Relaxed structures from a DFT study of the coincidence interface of NiAl(110) with two sheets of graphene

They can include metastable forms and reference structures, such as a clean host or a free molecule. Learned potentials proposed many of the starting structures, and made any amorphous part.

A slab (Al36C80Ni36), relaxed in r2SCAN+rVV10 with the first 40 atoms held:
152
Lattice="8.5725 0 0 0 12.1234 0 0 0 23.6787" pbc="T T F"
C 2.143 1.075 17.689
C 3.572 1.075 17.689
C 6.429 1.075 17.689
C 7.858 1.075 17.689
C 0 2.288 17.689
C 1.429 2.288 17.689
C 4.286 2.288 17.689
C 5.715 2.288 17.689
C 2.143 3.5 17.689
C 3.572 3.5 17.689
C 6.429 3.5 17.689
C 7.858 3.5 17.689
C 0 4.712 17.689
C 1.429 4.712 17.689
C 4.286 4.712 17.689
C 5.715 4.712 17.689
C 2.143 5.925 17.689
C 3.572 5.925 17.689
C 6.429 5.925 17.689
C 7.858 5.925 17.689
C 0 7.137 17.689
C 1.429 7.137 17.689
C 4.286 7.137 17.689
C 5.715 7.137 17.689
C 2.143 8.349 17.689
C 3.572 8.349 17.689
C 6.429 8.349 17.689
C 7.858 8.349 17.689
C 0 9.562 17.689
C 1.429 9.562 17.689
C 4.286 9.562 17.689
C 5.715 9.562 17.689
C 2.143 10.774 17.689
C 3.572 10.774 17.689
C 6.429 10.774 17.689
C 7.858 10.774 17.689
C 0 11.986 17.689
C 1.429 11.986 17.689
C 4.286 11.986 17.689
C 5.715 11.986 17.689
Al 3.325 1.479 4.55
Al 3.325 5.521 4.55
Al 6.182 9.562 4.55
Al 0.467 1.48 4.55
Al 6.182 1.48 4.55
Al 0.467 5.521 4.55
Al 6.182 5.521 4.55
Al 0.467 9.562 4.55
Al 3.325 9.562 4.55
Ni 1.896 3.5 4.738
Ni 4.753 3.5 4.738
Ni 7.611 3.5 4.738
Ni 1.896 7.541 4.738
Ni 4.754 7.541 4.738
Ni 7.611 7.541 4.738
Ni 1.896 11.582 4.738
Ni 4.754 11.582 4.738
Ni 7.611 11.582 4.738
Al 0.468 3.5 6.642
Al 3.325 3.5 6.642
Al 6.183 3.5 6.642
Al 0.468 7.541 6.642
Al 3.325 7.541 6.642
Al 6.183 7.541 6.642
Al 0.468 11.582 6.642
Al 3.325 11.582 6.642
Al 6.183 11.582 6.642
Ni 1.897 1.48 6.685
Ni 4.754 1.48 6.685
Ni 7.612 1.479 6.685
Ni 1.897 5.521 6.685
Ni 4.754 5.521 6.685
Ni 7.612 5.521 6.685
Ni 1.897 9.562 6.685
Ni 4.755 9.562 6.685
Ni 7.612 9.562 6.685
Ni 1.897 3.5 8.643
Ni 4.755 3.5 8.643
Ni 7.612 3.5 8.643
Ni 1.897 7.541 8.643
Ni 4.754 7.541 8.643
Ni 7.612 7.541 8.643
Ni 1.897 11.582 8.643
Ni 4.754 11.582 8.643
Ni 7.612 11.582 8.643
Al 0.468 1.479 8.688
Al 3.326 1.48 8.689
Al 6.183 1.479 8.688
Al 0.468 5.521 8.688
Al 3.326 5.521 8.689
Al 6.183 5.521 8.688
Al 0.468 9.562 8.688
Al 3.325 9.562 8.687
Al 6.182 9.562 8.689
Ni 1.895 1.478 10.596
Ni 4.756 1.479 10.597
Ni 7.611 1.481 10.595
Ni 1.895 5.522 10.596
Ni 4.756 5.521 10.597
Ni 7.611 5.519 10.595
Ni 1.898 9.562 10.595
Ni 4.75 9.562 10.597
Ni 7.613 9.562 10.596
Al 0.469 3.5 10.773
Al 3.324 3.5 10.768
Al 6.183 3.5 10.774
Al 0.467 7.541 10.772
Al 3.325 7.54 10.773
Al 6.183 7.543 10.77
Al 0.467 11.582 10.772
Al 3.325 11.584 10.773
Al 6.183 11.581 10.77
C 0.776 1.076 14.338
C 2.201 1.076 14.335
C 5.062 1.076 14.334
C 6.487 1.076 14.337
C 0.058 2.287 14.337
C 2.919 2.288 14.336
C 4.344 2.287 14.335
C 7.205 2.287 14.336
C 0.775 3.5 14.336
C 2.202 3.5 14.337
C 5.062 3.5 14.335
C 6.488 3.5 14.334
C 0.058 4.713 14.337
C 2.919 4.713 14.336
C 4.344 4.713 14.335
C 7.205 4.713 14.336
C 0.776 5.924 14.338
C 2.201 5.924 14.335
C 5.062 5.924 14.334
C 6.487 5.925 14.337
C 0.058 7.137 14.336
C 2.919 7.137 14.333
C 4.345 7.137 14.334
C 7.205 7.137 14.336
C 0.776 8.35 14.336
C 2.201 8.35 14.336
C 5.062 8.35 14.334
C 6.488 8.35 14.334
C 0.058 9.562 14.337
C 2.919 9.562 14.336
C 4.344 9.562 14.334
C 7.206 9.562 14.334
C 0.776 10.774 14.336
C 2.201 10.774 14.336
C 5.062 10.774 14.334
C 6.488 10.774 14.334
C 0.058 11.987 14.336
C 2.919 11.987 14.333
C 4.345 11.987 14.334
C 7.205 11.987 14.336

A slab (Al37C80Ni37), relaxed in r2SCAN+rVV10 with the first 40 atoms held:
154
Lattice="8.5725 0 0 0 12.1234 0 0 0 23.6787" pbc="T T F"
C 0 0 17.689
C 1.429 0 17.689
C 4.286 0 17.689
C 5.715 0 17.689
C 2.143 1.212 17.689
C 3.572 1.212 17.689
C 6.429 1.212 17.689
C 7.858 1.212 17.689
C 0 2.425 17.689
C 1.429 2.425 17.689
C 4.286 2.425 17.689
C 5.715 2.425 17.689
C 2.143 3.637 17.689
C 3.572 3.637 17.689
C 6.429 3.637 17.689
C 7.858 3.637 17.689
C 0 4.849 17.689
C 1.429 4.849 17.689
C 4.286 4.849 17.689
C 5.715 4.849 17.689
C 2.143 6.062 17.689
C 3.572 6.062 17.689
C 6.429 6.062 17.689
C 7.858 6.062 17.689
C 0 7.274 17.689
C 1.429 7.274 17.689
C 4.286 7.274 17.689
C 5.715 7.274 17.689
C 2.143 8.486 17.689
C 3.572 8.486 17.689
C 6.429 8.486 17.689
C 7.858 8.486 17.689
C 0 9.699 17.689
C 1.429 9.699 17.689
C 4.286 9.699 17.689
C 5.715 9.699 17.689
C 2.143 10.911 17.689
C 3.572 10.911 17.689
C 6.429 10.911 17.689
C 7.858 10.911 17.689
Al 2.159 0.724 4.336
Al 5.014 0.725 4.342
Al 7.871 0.723 4.341
Al 2.151 4.761 4.325
Al 5.018 4.761 4.333
Al 7.874 4.762 4.322
Al 2.157 8.805 4.33
Al 5.012 8.804 4.339
Al 7.874 8.806 4.335
Ni 0.724 2.742 4.527
Ni 3.584 2.743 4.529
Ni 6.449 2.742 4.53
Ni 0.724 6.784 4.513
Ni 3.583 6.782 4.51
Ni 6.451 6.786 4.513
Ni 0.732 10.825 4.523
Ni 3.584 10.826 4.526
Ni 6.442 10.826 4.524
Al 2.153 2.742 6.434
Al 5.016 2.744 6.432
Al 7.874 2.741 6.443
Ni 3.576 4.76 6.445
Al 2.157 6.782 6.416
Al 5.014 6.782 6.41
Al 7.873 6.787 6.426
Al 2.158 10.824 6.432
Al 5.012 10.824 6.429
Al 7.874 10.825 6.43
Ni 0.73 0.718 6.464
Ni 3.583 0.722 6.476
Ni 6.444 0.721 6.481
Ni 0.724 4.763 6.461
Ni 6.456 4.764 6.455
Ni 0.731 8.808 6.471
Ni 3.576 8.804 6.469
Ni 6.45 8.809 6.466
Ni 3.582 2.736 8.435
Al 4.998 4.758 8.428
Ni 0.738 6.769 8.419
Ni 3.59 6.782 8.418
Ni 6.43 6.77 8.424
Ni 0.735 10.818 8.438
Ni 3.581 10.823 8.441
Ni 6.441 10.825 8.432
Al 2.153 0.721 8.473
Al 5.011 0.72 8.478
Al 7.878 0.719 8.473
Ni 0.732 2.754 8.455
Ni 6.441 2.754 8.455
Al 2.165 4.759 8.464
Al 7.882 4.763 8.477
Al 2.15 8.8 8.489
Al 5.009 8.804 8.45
Al 7.882 8.808 8.482
Ni 0.741 0.7 10.387
Ni 3.574 0.712 10.394
Ni 6.441 0.698 10.383
Ni 3.618 4.734 10.366
Ni 6.379 4.724 10.386
Al 7.816 6.873 10.449
Ni 3.615 8.819 10.385
Ni 6.389 8.844 10.362
Al 7.879 2.68 10.536
Ni 0.779 4.781 10.458
Al 2.224 6.784 10.506
Ni 0.755 8.79 10.454
Al 2.157 2.727 10.568
Al 5.009 2.701 10.57
Al 5.021 6.783 10.552
Al 2.157 10.817 10.578
Al 5.004 10.842 10.577
Al 7.878 10.814 10.553
Al 7.782 4.872 12.181
Ni 0.667 6.756 12.319
C 0.744 1.19 14.338
C 2.168 1.192 14.329
C 5.029 1.19 14.331
C 6.452 1.187 14.341
C 2.887 2.402 14.35
C 0.753 6.044 14.292
C 2.183 6.046 14.327
C 0.022 7.267 14.271
C 2.893 7.262 14.336
C 4.311 7.261 14.344
C 7.159 7.263 14.327
C 0.749 8.481 14.283
C 2.173 8.477 14.318
C 5.029 8.473 14.319
C 6.45 8.473 14.307
C 0.025 9.688 14.284
C 2.888 9.684 14.303
C 4.311 9.683 14.3
C 7.174 9.684 14.283
C 0.743 10.896 14.288
C 2.168 10.896 14.288
C 5.03 10.893 14.288
C 6.455 10.892 14.286
C 0.023 12.104 14.308
C 2.887 12.106 14.3
C 4.31 12.104 14.301
C 7.174 12.103 14.307
C 0.025 2.396 14.386
C 4.311 2.4 14.355
C 7.17 2.396 14.388
C 0.751 3.605 14.398
C 2.173 3.614 14.368
C 5.027 3.612 14.382
C 6.444 3.602 14.405
C 0.029 4.816 14.387
C 2.894 4.829 14.356
C 4.31 4.829 14.369
C 7.166 4.825 14.379
C 5.026 6.046 14.364
C 6.443 6.054 14.373

A slab (Al35C80Ni35), relaxed in r2SCAN+rVV10 with the first 40 atoms held:
150
Lattice="8.5725 0 0 0 12.1234 0 0 0 23.6787" pbc="T T F"
C 0.714 1.199 17.689
C 2.143 1.199 17.689
C 5.001 1.199 17.689
C 6.429 1.199 17.689
C 0 2.412 17.689
C 2.858 2.412 17.689
C 4.286 2.412 17.689
C 7.144 2.412 17.689
C 0.714 3.624 17.689
C 2.143 3.624 17.689
C 5.001 3.624 17.689
C 6.429 3.624 17.689
C 0 4.836 17.689
C 2.858 4.836 17.689
C 4.286 4.836 17.689
C 7.144 4.836 17.689
C 0.714 6.049 17.689
C 2.143 6.049 17.689
C 5.001 6.049 17.689
C 6.429 6.049 17.689
C 0 7.261 17.689
C 2.858 7.261 17.689
C 4.286 7.261 17.689
C 7.144 7.261 17.689
C 0.714 8.473 17.689
C 2.143 8.473 17.689
C 5.001 8.473 17.689
C 6.429 8.473 17.689
C 0 9.686 17.689
C 2.858 9.686 17.689
C 4.286 9.686 17.689
C 7.144 9.686 17.689
C 0.714 10.898 17.689
C 2.143 10.898 17.689
C 5.001 10.898 17.689
C 6.429 10.898 17.689
C 0 12.11 17.689
C 2.858 12.11 17.689
C 4.286 12.11 17.689
C 7.144 12.11 17.689
Al 2.796 1.41 4.584
Al 5.632 1.416 4.585
Al 8.5 1.414 4.587
Al 2.774 5.471 4.608
Al 5.645 5.466 4.609
Al 8.502 5.463 4.607
Al 2.779 9.49 4.646
Al 5.657 9.488 4.636
Al 8.49 9.494 4.637
Ni 1.359 3.438 4.771
Ni 4.207 3.442 4.766
Ni 7.073 3.439 4.778
Ni 1.346 7.481 4.832
Ni 4.211 7.48 4.829
Ni 7.079 7.478 4.831
Ni 1.35 11.516 4.794
Ni 4.222 11.51 4.79
Ni 7.071 11.517 4.799
Ni 1.362 1.414 6.697
Ni 4.213 1.414 6.724
Ni 7.069 1.421 6.698
Al 2.787 3.438 6.673
Al 5.635 3.44 6.672
Al 8.502 3.434 6.682
Ni 7.087 5.447 6.735
Ni 4.205 5.464 6.717
Al 2.76 7.485 6.733
Al 5.657 7.476 6.725
Al 8.502 7.476 6.747
Al 2.789 11.505 6.685
Al 5.644 11.512 6.698
Al 8.499 11.519 6.703
Ni 1.342 5.451 6.756
Ni 1.314 9.502 6.784
Ni 4.244 9.488 6.757
Ni 7.086 9.499 6.838
Al 2.782 1.408 8.713
Al 5.645 1.414 8.714
Al 8.507 1.42 8.706
Ni 1.363 3.44 8.666
Ni 4.208 3.431 8.677
Ni 7.066 3.423 8.667
Al 5.627 5.444 8.708
Al 2.789 5.468 8.724
Ni 7.065 7.447 8.72
Ni 4.215 7.487 8.684
Al 2.795 9.49 8.706
Ni 1.364 11.5 8.682
Ni 4.212 11.508 8.688
Ni 7.075 11.526 8.685
Al 8.495 5.469 8.794
Ni 1.322 7.491 8.787
Al 5.684 9.494 8.849
Al 8.458 9.461 8.919
Ni 4.215 1.439 10.618
Ni 7.078 1.365 10.624
Ni 1.362 1.451 10.613
Ni 1.437 5.425 10.639
Ni 4.212 5.446 10.636
Ni 6.966 5.441 10.624
Ni 4.155 9.508 10.644
Ni 1.527 9.586 10.638
Al 2.789 3.437 10.808
Al 5.652 3.419 10.808
Al 8.483 3.441 10.789
Al 2.789 7.472 10.82
Al 5.606 7.484 10.752
Al 5.619 11.518 10.775
Al 8.552 11.549 10.762
Al 2.81 11.577 10.842
C 1.59 0.096 14.345
C 3.016 0.096 14.347
C 5.876 0.096 14.349
C 7.301 0.097 14.346
C 0.872 1.308 14.349
C 1.59 2.52 14.345
C 3.015 2.52 14.347
C 5.876 2.52 14.349
C 7.302 2.52 14.347
C 0.872 3.732 14.33
C 3.733 3.733 14.339
C 5.159 3.733 14.339
C 8.019 3.733 14.328
C 1.59 4.945 14.311
C 3.015 4.945 14.323
C 5.876 4.946 14.322
C 7.301 4.945 14.309
C 0.872 6.157 14.285
C 3.733 6.157 14.312
C 5.158 6.157 14.312
C 8.019 6.157 14.283
C 1.59 7.37 14.284
C 3.016 7.37 14.3
C 5.876 7.37 14.295
C 7.302 7.37 14.279
C 0.872 8.583 14.283
C 3.733 8.583 14.312
C 5.158 8.583 14.308
C 8.019 8.582 14.28
C 1.59 9.795 14.31
C 3.015 9.794 14.324
C 5.876 9.794 14.317
C 7.301 9.794 14.304
C 0.873 11.007 14.328
C 3.733 11.006 14.34
C 5.158 11.007 14.337
C 8.019 11.007 14.324
C 3.733 1.308 14.352
C 5.158 1.308 14.355
C 8.019 1.308 14.352

A slab (Al36C80Ni36), relaxed in r2SCAN+rVV10 with the first 40 atoms held:
152
Lattice="8.5725 0 0 0 12.1234 0 0 0 23.6787" pbc="T T F"
C 0.714 1.199 17.689
C 2.143 1.199 17.689
C 5.001 1.199 17.689
C 6.429 1.199 17.689
C 0 2.412 17.689
C 2.858 2.412 17.689
C 4.286 2.412 17.689
C 7.144 2.412 17.689
C 0.714 3.624 17.689
C 2.143 3.624 17.689
C 5.001 3.624 17.689
C 6.429 3.624 17.689
C 0 4.836 17.689
C 2.858 4.836 17.689
C 4.286 4.836 17.689
C 7.144 4.836 17.689
C 0.714 6.049 17.689
C 2.143 6.049 17.689
C 5.001 6.049 17.689
C 6.429 6.049 17.689
C 0 7.261 17.689
C 2.858 7.261 17.689
C 4.286 7.261 17.689
C 7.144 7.261 17.689
C 0.714 8.473 17.689
C 2.143 8.473 17.689
C 5.001 8.473 17.689
C 6.429 8.473 17.689
C 0 9.686 17.689
C 2.858 9.686 17.689
C 4.286 9.686 17.689
C 7.144 9.686 17.689
C 0.714 10.898 17.689
C 2.143 10.898 17.689
C 5.001 10.898 17.689
C 6.429 10.898 17.689
C 0 12.11 17.689
C 2.858 12.11 17.689
C 4.286 12.11 17.689
C 7.144 12.11 17.689
Al 0.855 1.967 4.535
Al 3.713 1.967 4.535
Al 6.57 1.967 4.535
Al 0.855 6.008 4.535
Al 3.713 6.008 4.535
Al 6.57 6.008 4.535
Al 0.855 10.05 4.535
Al 3.713 10.049 4.535
Al 6.57 10.049 4.535
Ni 2.284 3.988 4.722
Ni 5.142 3.988 4.722
Ni 7.999 3.988 4.722
Ni 2.284 8.029 4.722
Ni 5.142 8.029 4.722
Ni 7.999 8.029 4.722
Ni 2.284 12.07 4.722
Ni 5.142 12.07 4.723
Ni 7.999 12.07 4.722
Al 0.855 3.988 6.627
Al 3.713 3.988 6.627
Al 6.57 3.988 6.627
Al 0.855 8.029 6.627
Al 3.713 8.029 6.627
Al 6.57 8.029 6.626
Al 0.855 12.07 6.626
Al 3.713 12.07 6.627
Al 6.571 12.07 6.627
Ni 2.284 1.967 6.671
Ni 5.142 1.967 6.671
Ni 7.999 1.967 6.671
Ni 2.284 6.009 6.671
Ni 5.142 6.008 6.67
Ni 8 6.009 6.671
Ni 2.284 10.05 6.671
Ni 5.142 10.05 6.671
Ni 7.999 10.05 6.671
Ni 2.284 3.988 8.627
Ni 5.142 3.988 8.628
Ni 7.999 3.988 8.627
Ni 2.285 8.029 8.627
Ni 5.142 8.029 8.628
Ni 7.999 8.029 8.627
Ni 2.284 12.07 8.628
Ni 5.142 12.07 8.627
Ni 8 12.07 8.628
Al 0.855 1.968 8.673
Al 3.713 1.967 8.674
Al 6.571 1.967 8.674
Al 0.855 6.009 8.675
Al 3.713 6.008 8.674
Al 6.571 6.009 8.673
Al 0.855 10.049 8.674
Al 3.713 10.05 8.674
Al 6.571 10.05 8.674
Ni 2.283 1.966 10.581
Ni 5.141 1.969 10.582
Ni 8.001 1.967 10.583
Ni 2.286 6.008 10.582
Ni 5.143 6.008 10.58
Ni 7.996 6.008 10.583
Ni 5.141 10.048 10.581
Ni 8.001 10.05 10.583
Ni 2.283 10.051 10.582
Al 0.856 3.989 10.755
Al 3.713 3.987 10.759
Al 6.57 3.986 10.758
Al 0.856 8.027 10.754
Al 3.712 8.029 10.759
Al 6.57 8.03 10.759
Al 0.855 12.07 10.76
Al 3.714 12.07 10.757
Al 6.569 12.07 10.754
C 2.051 1.13 14.326
C 3.477 1.13 14.328
C 6.337 1.13 14.327
C 7.763 1.13 14.325
C 1.334 2.342 14.327
C 4.195 2.342 14.328
C 5.62 2.342 14.326
C 8.481 2.342 14.326
C 2.051 3.554 14.327
C 3.477 3.554 14.326
C 6.337 3.554 14.325
C 7.763 3.554 14.326
C 1.334 4.767 14.325
C 4.194 4.767 14.328
C 5.62 4.767 14.327
C 8.48 4.767 14.325
C 2.052 5.979 14.325
C 3.477 5.979 14.329
C 6.338 5.979 14.328
C 7.763 5.979 14.325
C 1.334 7.191 14.325
C 4.194 7.191 14.328
C 5.62 7.191 14.327
C 8.481 7.191 14.325
C 2.051 8.404 14.327
C 3.477 8.404 14.326
C 6.337 8.404 14.325
C 7.763 8.404 14.326
C 1.334 9.616 14.327
C 4.195 9.616 14.328
C 5.62 9.616 14.327
C 8.481 9.616 14.326
C 2.051 10.828 14.326
C 3.477 10.828 14.328
C 6.338 10.828 14.328
C 7.763 10.828 14.325
C 1.334 12.041 14.324
C 4.194 12.041 14.327
C 5.62 12.041 14.328
C 8.48 12.041 14.325

A periodic cell (Al54C80Ni54), relaxed in r2SCAN+rVV10 with the first 58 atoms held:
188
Lattice="8.5725 0 0 0 12.1234 0 -4.1205 0 20.717" pbc="T T T"
Al 2.1 2.006 1.636
Al 4.959 2.009 1.633
Al 7.817 2.007 1.634
Al 2.101 6.049 1.632
Al 4.96 6.049 1.638
Al 7.816 6.049 1.632
Al 2.1 10.091 1.636
Al 4.959 10.088 1.633
Al 7.817 10.09 1.634
Ni 0.672 4.03 1.814
Ni 3.528 4.028 1.812
Ni 6.388 4.027 1.813
Ni 0.672 8.068 1.814
Ni 3.528 8.07 1.812
Ni 6.388 8.07 1.813
Ni 0.671 12.11 1.813
Ni 3.533 12.11 1.812
Ni 6.384 12.11 1.814
C -2.242 1.199 18.798
C -0.816 1.199 18.799
C 2.044 1.199 18.797
C 3.47 1.199 18.797
C -2.959 2.412 18.796
C -0.099 2.412 18.798
C 1.327 2.412 18.799
C 4.187 2.412 18.796
C -2.242 3.624 18.794
C -0.817 3.624 18.797
C 2.045 3.624 18.796
C 3.47 3.624 18.793
C -2.959 4.836 18.794
C -0.098 4.836 18.795
C 1.327 4.836 18.794
C 4.188 4.836 18.793
C -2.242 6.049 18.796
C -0.816 6.049 18.795
C 2.044 6.049 18.793
C 3.47 6.049 18.794
C -2.959 7.262 18.794
C -0.098 7.261 18.795
C 1.327 7.261 18.794
C 4.188 7.262 18.793
C -2.242 8.473 18.794
C -0.817 8.473 18.797
C 2.045 8.473 18.796
C 3.47 8.473 18.793
C -2.959 9.685 18.796
C -0.099 9.686 18.798
C 1.327 9.686 18.799
C 4.187 9.686 18.796
C -2.242 10.898 18.798
C -0.816 10.898 18.799
C 2.044 10.899 18.797
C 3.47 10.899 18.797
C -2.96 12.11 18.798
C -0.098 12.11 18.799
C 1.327 12.11 18.797
C 4.188 12.11 18.796
Al 2.101 4.028 3.727
Al 4.958 4.028 3.726
Al 7.816 4.028 3.727
Al 2.101 8.069 3.727
Al 4.958 8.069 3.726
Al 7.816 8.069 3.727
Al 2.102 12.11 3.726
Al 4.958 12.11 3.728
Al 7.816 12.11 3.727
Ni 0.672 2.007 3.752
Ni 3.53 2.008 3.752
Ni 6.387 2.008 3.752
Ni 0.672 6.049 3.752
Ni 3.529 6.049 3.752
Ni 6.388 6.049 3.752
Ni 0.672 10.09 3.752
Ni 3.53 10.09 3.752
Ni 6.387 10.09 3.752
Ni 0.673 4.028 5.743
Ni 3.531 4.028 5.743
Ni 6.388 4.028 5.743
Ni 0.673 8.069 5.743
Ni 3.531 8.069 5.743
Ni 6.388 8.069 5.743
Ni 0.673 12.11 5.743
Ni 3.53 12.11 5.744
Ni 6.388 12.11 5.744
Al -0.756 2.008 5.763
Al 2.102 2.008 5.763
Al 4.959 2.008 5.763
Al -0.755 6.049 5.763
Al 2.102 6.049 5.763
Al 4.959 6.049 5.763
Al -0.756 10.09 5.763
Al 2.102 10.09 5.763
Al 4.959 10.09 5.763
Ni 0.674 2.008 7.794
Ni 3.531 2.008 7.794
Ni 6.389 2.007 7.794
Al -0.755 4.028 7.773
Al 2.103 4.028 7.774
Al 4.96 4.028 7.773
Ni 0.674 6.049 7.793
Ni 3.531 6.049 7.793
Ni 6.389 6.049 7.793
Al -0.755 8.069 7.773
Al 2.103 8.069 7.774
Al 4.96 8.069 7.773
Ni 0.674 10.09 7.794
Ni 3.531 10.09 7.794
Ni 6.389 10.09 7.794
Al -0.754 12.11 7.774
Al 2.103 12.11 7.774
Al 4.96 12.11 7.774
Al -0.754 2.007 9.81
Al 2.103 2.008 9.809
Al 4.96 2.008 9.81
Ni 0.674 4.028 9.784
Ni 3.533 4.028 9.784
Ni 6.39 4.028 9.784
Al -0.755 6.049 9.809
Al 2.103 6.049 9.811
Al 4.961 6.049 9.809
Ni 0.674 8.069 9.784
Ni 3.533 8.069 9.784
Ni 6.39 8.069 9.784
Al -0.754 10.09 9.81
Al 2.103 10.09 9.809
Al 4.96 10.09 9.81
Ni 0.676 12.11 9.785
Ni 3.531 12.11 9.785
Ni 6.389 12.11 9.784
Ni -2.184 2.009 11.723
Ni 0.676 2.007 11.725
Ni 3.529 2.007 11.724
Ni -2.184 6.049 11.722
Ni 0.67 6.049 11.725
Ni 3.534 6.049 11.724
Ni -2.184 10.088 11.723
Ni 0.676 10.09 11.725
Ni 3.529 10.091 11.724
Al -0.756 4.027 11.904
Al 2.102 4.03 11.9
Al 4.96 4.027 11.904
Al -0.756 8.071 11.904
Al 2.102 8.068 11.9
Al 4.96 8.07 11.904
Al -0.757 12.11 11.901
Al 2.102 12.11 11.906
Al 4.961 12.11 11.902
C -0.893 1.2 15.459
C 0.533 1.2 15.457
C 3.394 1.2 15.457
C 4.819 1.2 15.459
C -3.035 2.411 15.458
C -1.611 2.411 15.457
C 1.251 2.412 15.456
C 2.676 2.412 15.457
C -0.893 3.624 15.453
C 0.533 3.624 15.454
C 3.393 3.624 15.455
C 4.819 3.624 15.454
C -3.036 4.837 15.455
C -1.61 4.837 15.454
C 1.25 4.837 15.452
C 2.676 4.837 15.452
C -0.892 6.049 15.455
C 0.532 6.049 15.451
C 3.394 6.049 15.452
C 4.819 6.049 15.456
C -3.036 7.261 15.455
C -1.61 7.261 15.454
C 1.25 7.261 15.452
C 2.676 7.261 15.452
C -0.893 8.474 15.453
C 0.533 8.474 15.454
C 3.393 8.474 15.455
C 4.819 8.474 15.454
C -3.035 9.686 15.458
C -1.611 9.686 15.457
C 1.251 9.686 15.456
C 2.676 9.686 15.457
C -0.893 10.898 15.459
C 0.533 10.898 15.457
C 3.394 10.898 15.457
C 4.819 10.898 15.459
C -3.036 12.11 15.459
C -1.61 12.11 15.459
C 1.25 12.11 15.456
C 2.676 12.11 15.455
